Relaxed structures: Al3In on amorphous ZrO2

The learned potential PET-MAD made the oxide and the electrode by melting and quenching. DFT then relaxed the atoms toward forces of 0.1 eV/Å.

A periodic stack of oxide and electrode (Al48In16O84Zr42), relaxed in r2SCAN:
190
Lattice="10.5 0 0 0 10.5 0 0 0 26.7353" pbc="T T T"
Zr 7.545 1.597 0.209
Zr 3.618 10.307 0.293
Zr 3.359 3.124 0.631
O 6.624 10.278 0.664
O 6.954 3.528 0.892
O 10.461 5.081 0.891
O 5.598 6.443 1.047
O 1.422 2.246 1.095
Zr 9.447 6.684 1.123
O 4.465 8.695 1.155
O 9.321 2.53 1.319
O 1.892 10.029 1.434
O 7.72 8.089 1.452
O 4.216 1.372 1.643
O 2.052 7.237 1.743
O 3.657 4.658 1.939
O 9.895 10.443 1.874
Zr 3.926 6.965 2.264
O 7.329 1.365 2.449
O 8.249 5.477 2.44
Zr 7.964 9.813 2.426
Zr 0.437 1.68 2.76
Zr 7.834 3.428 2.783
O 9.932 7.508 3.034
Zr 1.29 8.631 2.991
Zr 5.293 1.053 3.45
O 5.787 3.099 3.635
O 6.23 9.744 3.609
O 3.296 8.457 3.652
O 2.083 2.688 3.765
O 9.63 2.876 3.823
Zr 3.426 4.285 3.917
O 0.991 0.101 3.985
O 4.849 6.052 4.07
Zr 8.602 6.362 4.241
O 2.217 5.747 4.306
O 8.792 9.798 4.379
O 7.781 4.388 4.749
O 3.731 0.582 4.759
O 7.239 7.501 5.195
O 1.142 8.367 5.167
O 6.401 1.184 5.34
O 9.981 5.641 5.455
Zr 3.145 9.223 5.546
O 4.053 3.289 5.559
Zr 7.083 9.792 5.592
Zr 2.296 1.974 5.753
Zr 6.213 3.234 5.763
Zr 9.718 3.488 5.804
Zr 5.378 6.776 5.843
Zr 10.422 10.071 5.782
O 0.139 1.634 5.969
O 1.273 3.897 6.149
Zr 1.425 6.026 6.125
O 5.222 8.941 6.21
O 3.354 7.159 6.392
O 1.919 0.019 6.655
O 8.052 2.868 6.831
O 5.847 5.083 6.783
O 8.663 10.018 6.883
Al 5.039 9.184 8.14
In 4.432 2.014 8.285
Al 3.106 7.316 8.358
Al 0.49 7.831 8.418
Al 2.527 10.169 8.401
Al 7.737 2.854 8.618
In 2.776 4.455 8.639
Al 5.85 4.674 8.629
Al 8.795 9.331 8.556
In 9.267 5.407 9.052
In 6.872 7.262 9.213
Al 6.503 0.368 9.405
In 0.437 3.023 9.847
Al 0.554 9.993 10.127
Al 8.967 1.134 10.195
Al 4.385 5.969 10.508
In 2.96 1.324 10.841
Al 10.247 7.379 10.892
Al 5.847 2.617 10.999
Al 7.84 9.129 11.203
Al 1.732 5.333 11.253
In 2.932 8.539 11.266
Al 8.376 3.695 11.461
Al 5.417 10.412 11.933
Al 5.77 7.667 12.052
Al 3.778 3.716 12.524
Al 7.842 0.947 12.693
Al 6.235 4.913 12.675
Al 10.052 9.474 12.708
In 8.411 6.664 13.067
Al 0.872 7.008 13.331
In 1.132 1.181 13.363
Al 3.551 6.598 13.366
Al 1.388 4.196 13.701
Al 5.921 2.607 14.139
In 3.564 9.943 14.144
In 9.16 3.029 14.202
Al 6.298 0.039 14.936
Al 3.278 2.348 14.959
Al 9.159 0.312 15.089
In 5.805 7.628 15.063
Al 4.498 4.835 15.159
Al 9.911 8.239 15.173
Al 7.193 4.751 15.456
In 10.089 5.373 15.683
In 2.397 7.613 15.844
Al 1.37 10.386 16.081
Al 2.141 4.51 16.415
Al 8.031 7.166 16.851
Al 5.715 2.644 16.977
Al 10.283 1.865 17.118
Al 7.652 0.682 17.428
Al 4.881 10.419 17.531
Al 2.824 1.875 17.634
Al 6.647 5.234 18.12
In 4.487 7.5 18.055
In 10.006 9.014 18.056
Al 4.056 4.382 18.343
Al 8.328 3.14 18.379
Al 1.565 6.583 18.393
Al 6.93 8.884 18.532
Al 9.385 5.679 18.599
Al 2.345 9.65 18.584
Al 0.938 3.784 18.672
O 4.268 3.929 20.089
O 8.028 2.69 20.211
O 1.643 6.574 20.214
O 9.231 6.247 20.295
O 7.169 9.026 20.355
O 2.252 9.886 20.449
O 1.257 3.588 20.454
Zr 7.549 0.541 20.728
O 9.609 0.607 20.839
Zr 6.209 3.723 20.789
O 5.715 1.467 20.856
Zr 3.262 7.72 20.922
Zr 9.978 2.736 21.216
Zr 3.9 0.506 21.422
Zr 7.829 7.329 21.373
O 9.686 8.351 21.589
Zr 2.99 4.029 21.717
O 4.123 6.141 21.716
Zr 0.236 6.433 21.706
O 6.965 5.386 21.828
O 2.73 1.993 21.87
Zr 0.472 9.904 21.904
O 9.835 4.517 22.093
O 4.315 9.094 22.242
O 1.655 8.037 22.298
O 5.047 3.787 22.581
O 1.688 5.299 22.626
O 7.528 0.074 22.783
O 0.267 1.554 22.841
O 8.383 2.634 22.817
O 6.391 7.763 22.804
O 2.207 10.291 23.1
O 8.954 6.595 23.284
O 4.666 0.934 23.352
Zr 5.477 6.021 23.359
Zr 5.92 9.658 23.706
Zr 8.692 4.435 23.8
O 2.923 3.483 23.872
O 10.023 9.683 23.926
Zr 9.025 1.135 24.122
Zr 2.145 1.554 24.06
Zr 2.571 8.45 24.165
O 3.523 6.634 24.258
Zr 5.143 2.708 24.401
O 6.654 4.467 24.428
Zr 1.901 5.353 24.639
O 0.998 7.246 24.694
O 10.484 4.616 24.771
Zr 9.231 7.96 24.791
O 7.418 8.856 25.038
O 6.591 1.502 25.107
O 5.817 6.745 25.265
O 4.67 9.324 25.324
O 0.596 1.526 25.386
O 8.783 2.91 25.403
O 3.545 1.608 25.741
O 2.082 9.748 25.685
O 8.947 0.4 26.084
O 4.782 3.904 26.076
O 8.305 6.266 26.141
O 2.043 4.151 26.268
Zr 6.436 5.163 26.473
Zr 0.036 3.409 26.57
Zr 6.19 8.274 26.73
O 10.09 8.35 26.655
Zr 0.321 10.264 26.704

A periodic stack of oxide and electrode (Al48In16O84Zr42), relaxed in r2SCAN:
190
Lattice="10.5 0 0 0 10.5 0 0 0 26.6813" pbc="T T T"
Zr 2.309 5.354 0.036
Zr 8.239 9.176 0.021
O 4.596 10.083 0.028
Zr 6.399 6.155 0.128
Zr 8.01 2.322 0.207
O 0.749 0.752 0.46
O 4.377 6.339 0.635
Zr 2.232 2.137 0.747
O 6.088 1.558 0.82
O 8.495 0.515 0.947
O 6.69 4.239 1.007
O 8.191 6.603 1.208
O 2.115 7.15 1.195
O 6.662 8.969 1.325
Zr 5.057 3.28 1.797
O 2.735 4.067 1.756
O 9.458 8.88 1.771
O 3.489 1.042 1.906
Zr 8.954 4.851 1.923
O 4.063 8.76 2.147
Zr 10.056 0.515 2.214
O 8.926 2.737 2.175
Zr 5.391 10.474 2.199
O 0.348 5.349 2.34
Zr 0.622 7.697 2.611
O 1.104 1.968 2.653
O 6.093 6.722 2.714
Zr 3.994 6.917 2.781
Zr 7.674 8.062 2.916
O 1.074 9.715 2.93
O 5.572 1.919 3.168
O 4.989 4.42 3.525
O 6.887 9.899 3.61
Zr 1.558 3.887 3.676
O 7.889 4.624 3.691
Zr 2.424 0.585 3.764
O 9.552 7.298 3.84
O 2.16 7.339 3.861
O 9.155 0.776 3.982
O 3 2.47 4.285
Zr 8.676 2.732 4.391
O 4.216 10.411 4.376
O 10.419 3.535 4.702
Zr 6.334 5.744 4.698
O 4.512 6.789 4.774
O 7.276 7.638 4.878
Zr 4.965 2.743 4.987
O 2.514 4.853 5.071
O 6.926 1.924 5.271
Zr 7.549 10.486 5.462
O 1.825 0.135 5.711
Zr 2.664 6.663 5.776
Zr 9.084 7.256 5.912
O 5.814 4.266 6.081
O 9.185 9.322 6.147
O 0.585 6.833 6.179
O 7.897 5.659 6.274
O 9.151 1.493 6.428
Zr 4.053 10.165 6.417
O 5.997 9.913 6.526
O 4.27 1.763 6.692
Zr 0.161 0.15 6.851
O 3.331 8.33 6.913
Al 7.15 4.451 7.375
Al 8.804 2.426 7.96
Al 0.631 6.556 7.995
Al 3.842 2.197 8.388
In 2.603 4.646 8.53
Al 2.953 7.812 8.651
In 5.391 6.292 8.806
Al 0.399 8.914 9.147
Al 0.873 2.102 9.163
Al 10.039 4.508 9.16
In 6.93 9.05 9.167
Al 8.815 6.936 9.31
In 6.595 1.708 9.486
In 2.822 0.02 9.644
Al 9.185 0.281 9.865
Al 7.484 4.602 10.117
Al 4.83 3.712 10.5
Al 4.565 8.606 10.742
Al 0.765 6.704 10.895
Al 3.39 5.949 11.043
Al 9.418 2.648 11.158
In 2.219 2.905 11.579
In 7.015 7.214 11.714
Al 0.767 9.358 11.716
Al 6.735 0.188 11.864
Al 9.428 5.15 12.144
Al 6.304 4.454 12.674
Al 4.766 2.016 12.798
Al 2.768 7.878 12.848
Al 9.314 0.341 12.852
Al 1.734 5.209 13.165
Al 4.71 9.747 13.286
In 2.021 0.555 13.452
In 9.319 7.942 13.462
Al 10.423 2.937 13.769
In 7.459 2.283 14.063
In 5.308 6.7 14.119
Al 7.125 9.76 14.512
In 4.102 3.964 14.773
In 8.441 5.197 14.806
In 1.195 7.391 15.152
Al 4.468 0.941 15.426
Al 9.95 0.346 15.451
Al 1.306 4.624 15.758
Al 4.219 8.641 15.791
Al 1.817 2.046 15.912
Al 1.921 9.906 16.344
Al 9.636 2.831 16.542
In 7.642 7.623 16.566
Al 6.912 1.348 16.68
Al 3.386 6.22 16.988
Al 10.12 8.626 17.333
Al 4.94 3.499 17.387
Al 5.85 9.452 17.723
In 9.739 5.466 17.854
Al 5.911 6.029 18.037
Al 3.359 1.173 18.118
Al 7.535 3.707 18.123
Al 9.068 0.481 18.203
Al 2.547 4.151 18.517
Al 3.396 8.794 18.509
Al 1.393 7.059 18.789
Al 0.634 2.397 18.902
Al 1.074 10.167 18.974
Zr 6.317 1.133 19.569
O 8.242 0.266 19.832
O 7.566 2.962 19.793
O 5.676 6.244 19.85
O 2.98 4.59 20.311
Zr 5.006 4.447 20.588
O 1.313 6.778 20.591
Zr 5.609 8.256 20.588
O 5.033 2.417 20.684
O 0.483 9.897 20.711
O 0.234 2.806 20.795
O 7.737 8.013 20.806
O 5.625 10.287 21.049
Zr 1.081 4.805 21.201
O 9.499 5.086 21.299
Zr 8.973 9.59 21.383
Zr 8.628 3.153 21.505
Zr 1.969 8.534 21.666
O 2.869 10.441 21.745
O 3.941 7.838 21.793
O 7.023 4.703 21.883
Zr 1.104 1.129 21.993
Zr 4.447 1.134 22.208
O 9.374 1.113 22.226
O 2.715 2.417 22.238
Zr 8.245 6.503 22.178
O 9.874 7.897 22.331
O 6.882 2.075 22.489
O 4.557 4.821 22.584
O 6.243 7.3 22.856
O 7.781 9.701 23.049
O 1.103 4.453 23.217
O 2.028 7.213 23.301
O 0.918 9.766 23.285
Zr 4.018 6.565 23.477
O 8.647 3.531 23.609
Zr 6.273 3.853 23.657
O 5.01 0.025 23.882
Zr 8.049 1.116 23.897
O 0.885 1.897 23.871
O 4.582 2.574 23.923
O 9.226 6.187 24.03
Zr 2.581 3.179 24.184
Zr 6.22 8.87 24.204
Zr 0.268 7.695 24.305
Zr 10.075 4.453 24.812
O 3.205 5.177 24.919
O 6.185 5.263 25.043
O 4.485 7.851 24.971
Zr 0.798 0.272 25.162
O 6.802 2.424 25.16
O 9.34 1.528 25.391
O 9.796 9.154 25.359
O 7.094 10.385 25.422
O 2.728 1.287 25.457
Zr 4.999 1.278 25.655
O 0.675 6.141 25.676
O 7.151 7.748 25.65
O 1.868 8.954 25.672
O 1.346 3.608 26.004
O 4.088 2.962 26.628
O 9.086 4.141 26.576
Zr 3.467 8.477 26.674

A periodic stack of oxide and electrode (Al48In16O84Zr42), relaxed in r2SCAN:
190
Lattice="10.5 0 0 0 10.5 0 0 0 26.9605" pbc="T T T"
O 4.802 2.473 0.057
Zr 7.323 5.591 0.258
Zr 9.176 8.909 0.291
Zr 3.94 7.313 0.433
O 2.873 0.384 0.62
Zr 10.2 3.928 0.637
O 5.137 8.988 0.607
O 8.813 2.233 0.752
O 1.446 2.618 0.906
O 1.177 5.157 1.046
O 2.192 8.143 1.032
Zr 6.729 2.249 1.109
O 5.503 6.203 1.109
O 7.695 7.639 1.089
O 0.268 10.382 1.157
O 10.181 7.769 1.614
O 5.589 0.753 1.777
O 6.652 4.181 1.767
O 8.841 5.23 1.807
O 8.242 10.059 1.861
O 3.583 3.873 1.98
Zr 2.144 9.832 2.216
Zr 6.341 9.407 2.269
Zr 1.342 6.609 2.354
Zr 9.66 1.094 2.545
O 3.539 6.753 2.597
O 10.171 3.142 2.754
Zr 4.933 5.086 2.777
Zr 8.622 7.144 2.982
O 7.75 1.949 3.104
Zr 1.974 3.01 3.157
O 1.298 0.9 3.329
O 3.939 9.653 3.28
Zr 8.157 3.98 3.416
O 6.557 7.856 3.548
O 10.408 6.44 3.723
O 1.667 8.39 3.797
O 1.903 4.884 3.853
O 5.994 3.778 4.034
O 3.671 2.263 4.249
O 6.454 10.439 4.255
O 7.937 5.708 4.369
O 9.534 0.729 4.56
Zr 3.612 7.558 4.613
O 8.922 8.396 4.59
O 4.514 5.715 4.747
Zr 4.439 0.462 4.819
O 1.105 2.872 5.155
Zr 7.706 1.364 5.264
Zr 0.268 7.722 5.344
O 8.356 3.336 5.399
Zr 6.977 8.565 5.552
O 4.869 8.742 5.644
Zr 0.846 0.908 5.673
Zr 4.891 3.779 5.702
O 2.148 6.801 5.799
Zr 1.406 4.763 5.927
O 2.866 0.323 6.095
O 5.684 1.765 6.117
O 10.164 5.93 6.187
O 0.444 9.442 6.398
Zr 8.232 5.223 6.517
O 7.687 10.237 6.577
O 7.482 7.072 6.685
O 3.124 4.092 6.786
O 6.215 4.625 6.916
Al 2.838 0.613 7.953
Al 5.593 1.667 8.108
Al 8.282 0.22 8.232
Al 0.351 9.473 8.216
Al 0.234 1.685 8.391
Al 3.336 3.304 8.46
Al 0.094 4.281 8.743
Al 5.937 4.473 8.739
Al 8.191 2.833 9.047
In 0.79 6.899 9.262
In 5.931 7.587 9.436
In 3.153 8.741 9.414
In 8.285 5.859 9.793
Al 8.901 8.77 9.947
In 3.593 5.625 10.055
Al 6.319 10.396 10.066
Al 1.649 2.867 10.471
Al 0.706 0.135 10.655
Al 3.698 1.008 10.671
In 5.962 2.844 11.101
Al 8.728 1.135 11.171
In 9.648 4.076 11.691
Al 4.888 8.999 12.042
In 0.467 7.506 12.19
Al 1.859 4.929 12.301
Al 5.477 6.246 12.342
Al 2.348 9.696 12.46
In 7.8 8.048 12.578
Al 6.819 0.275 12.863
Al 2.504 2.193 12.988
Al 3.142 7.136 13.379
Al 8.19 2.655 13.636
In 0.08 0.833 13.796
Al 5.23 3.271 13.783
Al 7.635 5.465 13.876
Al 4.286 0.432 14.085
Al 2.683 4.304 14.778
Al 9.766 7.166 14.763
Al 5.426 8.363 14.761
Al 5.027 5.705 15.249
In 10.286 4.316 15.334
In 1.985 9.412 15.319
In 8.306 9.571 15.304
Al 6.466 1.339 15.373
Al 1.965 6.704 15.774
Al 2.257 1.819 15.971
Al 7.228 3.914 16.083
Al 9.078 1.763 16.313
Al 7.395 6.89 16.461
Al 4.748 10.42 16.881
Al 4.625 7.592 17.434
Al 2.499 4.674 17.519
Al 10.226 6.667 17.523
Al 6.409 1.781 18.09
In 5.362 4.691 18.059
Al 2.354 10.216 18.056
Al 0.471 1.617 18.219
In 7.023 9.186 18.226
In 10.022 9.404 18.166
Al 3.706 2.232 18.313
Al 8.204 5.127 18.435
Al 2.111 7.543 18.503
Al 0.222 4.303 18.704
Al 8.725 2.492 19.2
O 3.313 2.389 20.176
O 8.042 5.517 20.202
O 2.129 7.454 20.344
O 4.498 9.179 20.295
O 0.551 4.585 20.544
O 10.482 9.515 20.472
Zr 2.574 4.178 20.73
O 4.03 5.529 20.743
Zr 3.584 0.392 20.76
O 6.014 7.307 20.977
O 8.678 2.769 21.133
Zr 6.161 5.324 21.078
O 7.957 0.207 21.223
Zr 6.433 9.331 21.277
Zr 3.96 7.491 21.398
Zr 9.942 0.67 21.564
O 5.425 0.693 21.678
Zr 9.312 4.868 21.662
Zr 0.786 8.194 21.713
O 5.759 3.548 22.01
Zr 6.995 1.937 22.138
O 2.474 9.849 22.066
O 0.825 1.932 22.406
O 10.109 6.686 22.503
O 7.554 5.254 22.746
O 2.441 4.348 22.767
O 4.864 8.735 22.842
O 10.462 9.596 22.955
O 2.43 7.447 23.073
O 7.428 8.659 23.078
O 4.973 6.087 23.184
O 8.667 0.983 23.541
O 9.847 4.212 23.547
Zr 1.121 3.21 23.872
O 6.882 2.562 24.045
Zr 3.118 9.293 23.991
Zr 6.194 4.483 24.188
Zr 8.923 9.502 24.223
Zr 3.286 5.807 24.365
Zr 6.032 8.125 24.531
Zr 10.098 6.073 24.615
O 4.335 4.136 24.879
O 1.326 5.247 24.926
O 4.793 10.056 24.951
O 3.938 7.679 25.25
O 1.812 10.17 25.152
Zr 8.315 1.982 25.429
O 2.324 2.38 25.372
O 6.577 6.272 25.37
O 9.921 7.983 25.359
O 10.329 2.689 25.686
O 7.49 8.93 25.663
O 9.532 0.155 25.903
O 7.208 3.767 26.173
O 9.275 5.349 26.27
Zr 1.039 0.975 26.421
O 6.839 1.005 26.412
O 3.309 5.609 26.535
Zr 4.767 0.412 26.75
Zr 3.199 3.597 26.833
